Relaxed structures: MgMoO4

In MgMoO4, one Mg atom in 4 was replaced by Ca, Ga or Au. All runs used one cell of 24 atoms, in which the atoms and the lattice relaxed.

Ca substituting for Mg in MgMoO4 (P2/c), 1 in 4, relaxed in r2SCAN (VASP):
24
Lattice="-4.7503 0 -4.9295 4.831 0 -4.996 -4.7906 -5.7462 0.0332" pbc="T T T"
Mg 0.061 -1.063 -8.77
Mo -2.325 -3.929 -8.668
O -5.911 -5.119 -8.049
O -1.271 -2.198 -7.685
O -3.319 -3.366 -7.222
O 1.252 -0.767 -7.087
Ca -4.74 -4.663 -6.17
Mo -2.313 -1.792 -6.179
O 3.649 -0.696 -5.543
O -1.368 -3.522 -5.272
O -1.151 -0.767 -5.32
O -6.162 -3.366 -5.119
O -3.416 -2.328 -4.688
O 1.372 -2.198 -4.722
O -8.363 -5.001 -4.43
O -3.569 -5.119 -4.291
Mo -2.365 -3.958 -3.705
Mg 0.04 -1.063 -3.637
O -5.948 -5.001 -2.915
O -1.314 -2.328 -2.723
O -3.363 -3.522 -2.139
O 1.202 -0.696 -1.934
Mg -4.781 -4.702 -1.207
Mo -2.417 -1.792 -1.232

Ca substituting for Mg in MgMoO4 (P2/c), 1 in 4, relaxed in PBEsol (VASP):
24
Lattice="-4.7475 0 -4.912 4.8358 0 -4.9856 -4.7917 -5.7321 0.0368" pbc="T T T"
Mg 0.067 -1.062 -8.748
Mo -2.319 -3.905 -8.642
O -5.901 -5.102 -8.027
O -1.276 -2.203 -7.676
O -3.317 -3.358 -7.186
O 1.249 -0.769 -7.058
Mo -2.31 -1.797 -6.159
Ca -4.736 -4.656 -6.149
O 3.656 -0.693 -5.54
O -1.367 -3.506 -5.262
O -1.138 -0.769 -5.314
O -6.156 -3.358 -5.113
O -3.406 -2.326 -4.664
O 1.387 -2.203 -4.696
O -8.362 -4.985 -4.405
O -3.572 -5.102 -4.272
Mo -2.363 -3.937 -3.693
Mg 0.043 -1.062 -3.624
O -5.946 -4.985 -2.908
O -1.319 -2.326 -2.723
O -3.359 -3.506 -2.125
O 1.202 -0.693 -1.92
Mg -4.781 -4.685 -1.2
Mo -2.415 -1.797 -1.227

Ga substituting for Mg in MgMoO4 (P2/c), 1 in 4, spin-polarized, relaxed in r2SCAN (VASP):
24
Lattice="-4.6338 0 -4.8894 4.6596 0 -4.9049 -4.6467 -5.6665 0.0078" pbc="T T T"
Mo -2.301 -3.907 -8.566
Mg -0.009 -0.98 -8.552
O -5.71 -4.994 -7.751
O -1.331 -2.257 -7.637
O -3.367 -3.493 -7.001
O 1.127 -0.654 -6.861
Ga -4.631 -4.68 -6.114
Mo -2.317 -1.767 -6.104
O -1.094 -0.654 -5.381
O 3.534 -0.68 -5.377
O -5.894 -3.493 -5.226
O -1.275 -3.415 -5.178
O 1.363 -2.257 -4.606
O -3.335 -2.219 -4.597
O -3.551 -4.994 -4.477
O -8.157 -4.984 -4.409
Mo -2.314 -3.86 -3.669
Mg 0.041 -0.98 -3.691
O -5.764 -4.984 -2.914
O -1.292 -2.219 -2.741
O -3.352 -3.415 -2.16
O 1.132 -0.68 -1.977
Mg -4.643 -4.665 -1.217
Mo -2.31 -1.767 -1.234

Ga substituting for Mg in MgMoO4 (P2/c), 1 in 4, spin-polarized, relaxed in PBEsol (VASP):
24
Lattice="-4.6301 0 -4.893 4.664 0 -4.9162 -4.6471 -5.6467 0.0116" pbc="T T T"
Mo -2.294 -3.887 -8.577
Mg 0.008 -0.984 -8.571
O -5.719 -4.961 -7.777
O -1.328 -2.251 -7.651
O -3.358 -3.477 -7.002
O 1.123 -0.647 -6.861
Ga -4.626 -4.664 -6.119
Mo -2.307 -1.774 -6.115
O 3.544 -0.682 -5.4
O -1.081 -0.647 -5.401
O -5.894 -3.477 -5.236
O -1.28 -3.401 -5.19
O 1.37 -2.251 -4.61
O -3.319 -2.218 -4.587
O -3.533 -4.961 -4.461
O -8.166 -4.965 -4.398
Mo -2.311 -3.834 -3.673
Mg 0.035 -0.984 -3.69
O -5.749 -4.965 -2.924
O -1.302 -2.218 -2.758
O -3.342 -3.401 -2.156
O 1.129 -0.682 -1.969
Mg -4.643 -4.654 -1.215
Mo -2.314 -1.774 -1.23

Au substituting for Mg in MgMoO4 (P2/c), 1 in 4, relaxed in r2SCAN (VASP):
24
Lattice="-4.6793 0 -4.8724 4.7892 0 -4.9678 -4.7342 -5.8054 0.0477" pbc="T T T"
Mg 0.085 -1.045 -8.664
Mo -2.271 -3.966 -8.586
O -5.806 -5.116 -7.843
O -1.252 -2.23 -7.637
O -3.286 -3.435 -7.107
O 1.287 -0.822 -7.042
Au -4.666 -4.847 -6.102
Mo -2.313 -1.828 -6.137
O 3.645 -0.689 -5.474
O -1.15 -0.822 -5.258
O -1.307 -3.545 -5.206
O -6.045 -3.435 -5.098
O 1.39 -2.23 -4.663
O -3.362 -2.329 -4.605
O -3.525 -5.116 -4.362
O -8.26 -5.047 -4.368
Mo -2.326 -3.922 -3.666
Mg 0.052 -1.045 -3.636
O -5.86 -5.047 -2.869
O -1.29 -2.329 -2.727
O -3.345 -3.545 -2.126
O 1.172 -0.689 -1.953
Mg -4.72 -4.759 -1.182
Mo -2.339 -1.828 -1.195

Au substituting for Mg in MgMoO4 (P2/c), 1 in 4, relaxed in PBEsol (VASP):
24
Lattice="-4.6723 0 -4.865 4.7858 0 -4.964 -4.7291 -5.7786 0.0495" pbc="T T T"
Mg 0.087 -1.035 -8.653
Mo -2.265 -3.935 -8.576
O -5.792 -5.087 -7.831
O -1.256 -2.232 -7.639
O -3.288 -3.426 -7.082
O 1.281 -0.811 -7.018
Au -4.658 -4.839 -6.094
Mo -2.31 -1.834 -6.13
O 3.647 -0.687 -5.478
O -1.139 -0.811 -5.268
O -1.305 -3.519 -5.206
O -6.028 -3.426 -5.105
O -3.35 -2.319 -4.588
O 1.398 -2.232 -4.647
O -3.524 -5.087 -4.356
O -8.252 -5.023 -4.352
Mo -2.322 -3.889 -3.661
Mg 0.055 -1.035 -3.634
O -5.85 -5.023 -2.871
O -1.294 -2.319 -2.734
O -3.339 -3.519 -2.116
O 1.168 -0.687 -1.943
Mg -4.715 -4.733 -1.179
Mo -2.334 -1.834 -1.192
